Relaxed structures: monolayer WSi2N4 on Ca2N

The learned potential PET-MAD placed the sheet on the contact. DFT then relaxed the sheet and the contact's outer planes.

The sheet on a slab of the contact (Ca36N70Si26W13), relaxed in r2SCAN+rVV10:
145
Lattice="-2.8919 10.0177 0 -7.2296 -7.5133 0 0 0 32.3813" pbc="T T F"
Ca -4.82 -5.009 7.058
Ca -2.41 -2.504 7.058
Ca -5.784 -1.67 7.058
Ca 0 0 7.058
Ca -3.374 0.835 7.058
Ca -6.748 1.67 7.058
Ca -0.964 3.339 7.058
Ca -4.338 4.174 7.058
Ca -1.928 6.678 7.058
N -6.266 -3.618 8.257
N -3.856 -1.113 8.257
N -7.23 -0.278 8.257
N -1.446 1.391 8.257
N -4.82 2.226 8.257
N -8.194 3.061 8.257
N -2.41 4.731 8.257
N -5.784 5.565 8.257
N -3.374 8.07 8.257
Ca -6.748 -5.565 9.599
Ca -4.338 -3.061 9.599
Ca -7.712 -2.226 9.599
Ca -1.928 -0.556 9.599
Ca -5.302 0.278 9.599
Ca -8.676 1.113 9.599
Ca -2.892 2.783 9.599
Ca -6.266 3.618 9.599
Ca -3.856 6.122 9.599
Ca -6.198 -3.678 13.274
Ca -3.799 -1.187 13.286
Ca -7.171 -0.336 13.279
Ca -1.387 1.324 13.266
Ca -4.757 2.161 13.278
Ca -8.119 2.998 13.275
Ca -2.353 4.681 13.278
Ca -5.715 5.505 13.294
Ca -3.318 8.01 13.287
N -6.677 -5.632 14.64
N -7.656 -2.277 14.644
N -5.248 0.204 14.641
N -8.61 1.064 14.644
N -2.827 2.72 14.643
N -4.28 -3.139 14.665
N -1.882 -0.624 14.657
N -6.179 3.546 14.654
N -3.792 6.076 14.67
Ca -8.128 -4.236 15.775
Ca -5.728 -1.745 15.815
Ca -9.098 -0.881 15.822
Ca -3.317 0.769 15.799
Ca -6.678 1.607 15.817
Ca -10.067 2.448 15.794
Ca -4.259 4.118 15.823
Ca -7.639 4.932 15.814
Ca -5.248 7.449 15.847
N -3.98 -1.927 18.34
N -5.424 5.575 18.329
N -2.516 5.583 18.346
N -3.982 8.082 18.338
N -6.878 -6.958 18.363
N -5.42 -4.452 18.352
N -6.851 -1.931 18.36
N -8.311 0.56 18.358
N -5.43 0.58 18.361
N -2.546 0.582 18.359
N -6.879 3.06 18.354
N -3.983 3.085 18.354
N -1.079 3.078 18.366
Si -6.858 -3.604 18.927
Si -3.977 -3.602 18.916
Si -8.298 -1.105 18.941
Si -5.416 -1.087 18.943
Si -2.535 -1.091 18.921
Si -9.762 1.39 18.932
Si -3.989 1.42 18.939
Si -1.091 1.405 18.923
Si -8.324 3.894 18.93
Si -5.436 3.907 18.927
Si -2.528 3.913 18.923
Si -3.973 6.409 18.915
Si -6.876 1.399 18.954
N -6.865 -3.604 20.643
N -3.976 -3.603 20.635
N -2.533 -1.098 20.638
N -9.762 1.399 20.645
N -3.982 1.41 20.65
N -1.088 1.404 20.641
N -8.317 3.904 20.645
N -5.428 3.91 20.642
N -2.531 3.912 20.64
N -3.977 6.412 20.634
N -8.31 -1.101 20.651
N -5.42 -1.096 20.653
N -6.872 1.403 20.66
W -6.87 -5.275 21.896
W -8.314 -2.771 21.898
W -5.421 -2.77 21.898
W -6.869 -0.266 21.908
W -3.976 -0.263 21.901
W -1.087 -0.266 21.895
W -8.319 2.238 21.904
W -5.425 2.242 21.904
W -2.532 2.241 21.897
W -6.871 4.745 21.896
W -3.979 4.744 21.894
W -5.423 7.248 21.892
W -2.533 7.245 21.899
N -6.868 -3.606 23.141
N -3.976 -3.605 23.139
N -8.317 -1.103 23.145
N -5.421 -1.102 23.146
N -2.531 -1.101 23.14
N -9.765 1.402 23.143
N -6.871 1.405 23.149
N -3.977 1.407 23.145
N -1.087 1.404 23.14
N -8.318 3.91 23.142
N -5.425 3.912 23.142
N -2.533 3.909 23.14
N -3.98 6.412 23.139
Si -6.87 -3.605 24.878
Si -3.977 -3.604 24.876
Si -8.316 -1.101 24.881
Si -5.423 -1.1 24.882
Si -2.532 -1.101 24.877
Si -9.762 1.404 24.879
Si -6.87 1.405 24.884
Si -3.978 1.405 24.88
Si -1.086 1.404 24.876
Si -8.316 3.909 24.878
Si -5.424 3.91 24.878
Si -2.532 3.909 24.877
Si -3.978 6.413 24.876
N -6.87 -6.944 25.369
N -5.423 -4.439 25.369
N -6.87 -1.935 25.372
N -3.977 -1.935 25.37
N -8.317 0.569 25.373
N -5.423 0.57 25.373
N -2.531 0.569 25.369
N -6.87 3.075 25.372
N -3.978 3.075 25.37
N -1.086 3.074 25.368
N -5.424 5.579 25.369
N -2.533 5.578 25.37
N -3.978 8.082 25.369
